Relaxed structures from a DFT study of F at the Σ3 (112)[1-10] symmetric tilt grain boundary in bcc W

They can include metastable forms and reference structures, such as a clean host or a free molecule. Learned potentials proposed many of the starting structures, and made any amorphous part.

A slab (FW119), relaxed in r2SCAN with the first 18 atoms held:
120
Lattice="8.9633 0 0 4.4816 8.2333 0 0 0 37.33" pbc="T T F"
W 2.239 2.252 17.942
W 6.721 2.252 17.942
W 6.721 4.997 17.942
W 11.203 4.997 17.942
W 6.721 7.741 17.942
W 11.203 7.741 17.942
W 4.48 0.487 19.323
W 8.961 0.487 19.323
W 4.48 3.231 19.323
W 8.962 3.231 19.323
W 4.48 5.976 19.323
W 8.962 5.976 19.323
W 2.239 2.33 20.679
W 6.721 2.33 20.679
W 6.721 5.074 20.679
W 11.203 5.074 20.679
W 6.721 7.819 20.679
W 11.203 7.819 20.679
W 4.489 2.188 6.504
W 8.971 2.188 6.503
W 4.489 4.932 6.504
W 8.971 4.932 6.504
W 4.489 7.676 6.503
W 8.971 7.677 6.503
W 2.247 0.42 7.601
W 6.729 0.42 7.601
W 2.247 3.164 7.601
W 6.729 3.164 7.601
W 6.729 5.909 7.601
W 11.211 5.909 7.601
W 4.487 1.376 8.912
W 8.969 1.376 8.912
W 4.487 4.121 8.912
W 8.969 4.121 8.912
W 4.487 6.865 8.912
W 8.969 6.865 8.912
W 2.244 2.276 10.196
W 6.726 2.276 10.196
W 6.726 5.02 10.196
W 11.208 5.02 10.196
W 6.726 7.765 10.196
W 11.208 7.765 10.196
W 4.485 0.435 11.521
W 8.966 0.435 11.521
W 4.485 3.179 11.521
W 8.966 3.179 11.521
W 4.485 5.924 11.521
W 8.966 5.924 11.521
W 2.243 1.34 12.796
W 6.724 1.341 12.796
W 2.243 4.085 12.796
W 6.724 4.085 12.796
W 6.724 6.829 12.796
W 11.206 6.829 12.796
W 4.482 2.265 14.096
W 8.964 2.264 14.096
W 4.483 5.009 14.096
W 8.964 5.009 14.095
W 4.483 7.753 14.096
W 8.964 7.753 14.095
W 2.241 0.425 15.376
W 6.723 0.425 15.376
W 2.241 3.17 15.376
W 6.723 3.169 15.376
W 6.723 5.914 15.376
W 11.204 5.915 15.376
W 4.481 1.354 16.685
W 8.963 1.354 16.685
W 4.481 4.098 16.685
W 8.963 4.098 16.685
W 4.481 6.843 16.684
W 8.963 6.843 16.684
W 4.479 1.415 21.953
W 8.964 1.415 21.953
W 4.481 4.162 21.952
W 8.962 4.162 21.953
W 4.481 6.906 21.953
W 8.963 6.906 21.952
W 2.239 0.491 23.249
W 6.721 0.494 23.248
W 2.24 3.237 23.25
W 6.721 3.236 23.242
W 11.203 5.983 23.247
W 6.721 5.981 23.251
W 4.481 2.318 24.532
W 8.962 2.318 24.532
W 4.488 5.064 24.529
W 8.956 5.064 24.529
W 4.484 7.806 24.538
W 8.96 7.806 24.538
W 2.241 1.407 25.823
W 6.722 1.408 25.815
W 6.723 4.156 25.827
W 11.204 4.151 25.813
W 6.722 6.916 25.835
W 11.204 6.895 25.81
W 4.475 0.505 27.145
W 8.97 0.505 27.145
W 4.469 3.249 27.122
W 8.977 3.251 27.122
W 4.488 5.996 27.133
W 8.958 5.997 27.132
W 2.242 2.325 28.443
W 6.724 2.332 28.416
W 6.724 5.068 28.359
W 11.205 5.103 28.403
W 11.205 7.826 28.404
W 6.723 7.833 28.516
W 4.503 1.393 29.682
W 8.946 1.392 29.68
W 4.498 4.134 29.698
W 8.951 4.134 29.7
W 4.517 6.856 29.711
W 8.931 6.856 29.712
W 6.725 0.395 30.801
W 2.246 3.218 30.79
W 6.724 3.189 30.803
W 11.206 5.914 30.786
W 6.724 5.89 30.955
F 6.722 6.392 32.752

A slab (FW119), relaxed in r2SCAN with the first 18 atoms held:
120
Lattice="8.9633 0 0 4.4816 8.2333 0 0 0 37.33" pbc="T T F"
W 2.239 2.252 17.942
W 6.721 2.252 17.942
W 6.721 4.997 17.942
W 11.203 4.997 17.942
W 6.721 7.741 17.942
W 11.203 7.741 17.942
W 4.48 0.487 19.323
W 8.961 0.487 19.323
W 4.48 3.231 19.323
W 8.962 3.231 19.323
W 4.48 5.976 19.323
W 8.962 5.976 19.323
W 2.239 2.33 20.679
W 6.721 2.33 20.679
W 6.721 5.074 20.679
W 11.203 5.074 20.679
W 6.721 7.819 20.679
W 11.203 7.819 20.679
F 8.972 0.848 4.881
W 4.489 7.656 6.429
W 4.489 2.16 6.516
W 8.972 2.222 6.455
W 4.49 4.945 6.506
W 8.972 4.942 6.509
W 8.972 7.684 6.52
W 2.236 0.406 7.624
W 6.741 0.406 7.624
W 2.236 3.152 7.593
W 6.742 3.151 7.592
W 6.718 5.907 7.603
W 11.223 5.907 7.603
W 4.487 1.376 8.921
W 8.969 1.363 8.899
W 4.488 4.118 8.917
W 8.969 4.115 8.912
W 4.487 6.841 8.932
W 8.969 6.862 8.919
W 2.24 2.273 10.193
W 6.732 2.273 10.193
W 6.729 5.014 10.197
W 11.206 5.014 10.197
W 6.723 7.758 10.196
W 11.211 7.758 10.196
W 4.485 0.433 11.523
W 8.967 0.437 11.521
W 4.485 3.179 11.521
W 8.967 3.175 11.52
W 4.485 5.926 11.514
W 8.967 5.92 11.524
W 2.243 1.338 12.796
W 6.725 1.338 12.796
W 2.244 4.083 12.796
W 6.724 4.083 12.796
W 6.723 6.827 12.798
W 11.208 6.827 12.797
W 4.483 2.263 14.096
W 8.964 2.263 14.096
W 4.483 5.006 14.099
W 8.964 5.006 14.097
W 4.483 7.752 14.095
W 8.964 7.752 14.097
W 2.241 0.424 15.377
W 6.723 0.424 15.377
W 2.24 3.168 15.377
W 6.723 3.168 15.377
W 6.723 5.913 15.376
W 11.204 5.914 15.376
W 4.481 1.353 16.685
W 8.963 1.353 16.685
W 4.481 4.099 16.684
W 8.963 4.098 16.686
W 4.481 6.843 16.685
W 8.963 6.842 16.685
W 4.48 1.416 21.953
W 8.963 1.416 21.954
W 4.481 4.162 21.953
W 8.962 4.162 21.953
W 4.481 6.906 21.953
W 8.963 6.906 21.953
W 6.721 0.495 23.248
W 2.24 3.238 23.25
W 6.721 3.236 23.247
W 6.721 5.985 23.248
W 11.203 5.984 23.248
W 2.239 0.489 23.253
W 4.479 2.318 24.529
W 8.964 2.318 24.53
W 4.487 5.066 24.53
W 8.956 5.066 24.53
W 4.484 7.807 24.539
W 8.959 7.807 24.538
W 2.241 1.41 25.822
W 6.722 1.407 25.812
W 6.722 4.152 25.812
W 11.204 4.153 25.815
W 6.722 6.907 25.847
W 11.204 6.898 25.806
W 4.474 0.508 27.138
W 8.971 0.508 27.138
W 4.477 3.256 27.123
W 8.969 3.257 27.123
W 4.486 6.001 27.134
W 8.959 6.002 27.134
W 2.241 2.331 28.437
W 6.723 2.333 28.414
W 6.724 5.084 28.419
W 11.204 5.101 28.406
W 11.204 7.824 28.409
W 6.723 7.868 28.513
W 4.501 1.405 29.69
W 8.946 1.403 29.688
W 4.468 4.123 29.711
W 8.979 4.122 29.713
W 4.493 6.87 29.699
W 8.952 6.87 29.7
W 6.724 0.406 30.805
W 6.724 3.143 30.814
W 2.246 3.199 30.79
W 6.723 5.83 30.786
W 11.205 5.92 30.799
